Relaxed point defects in Fe13Si3 (Pm-3m)

Each is one defect in a periodic cell, named by the atoms that it adds and removes. Nearby atoms may have rearranged, and its site needn't be the most stable one. Unless it was free, the lattice is the bulk crystal's, which may come from another functional.

One interstitial H atom (Fe13HSi3, net moment 31.4 μB), relaxed in r2SCAN with the lattice free:
17
Lattice="5.7639 0.0157 0 0.0158 5.6864 0 0 0 5.6341" pbc="T T T"
Fe 1.424 1.425 1.364
Fe 4.321 1.463 1.413
Fe 1.45 4.303 1.407
Fe 4.315 4.31 1.394
Fe 2.88 0.037 2.816
H 1.45 2.205 2.816
Fe 2.943 2.914 2.816
Fe 5.708 2.933 2.816
Si 5.745 5.701 2.816
Fe 4.321 1.463 4.219
Fe 1.45 4.303 4.225
Fe 4.315 4.31 4.238
Fe 1.424 1.425 4.268
Si 2.884 0.04 5.633
Fe 5.749 0.035 5.633
Fe 2.881 2.873 5.633
Si 5.758 2.89 5.633
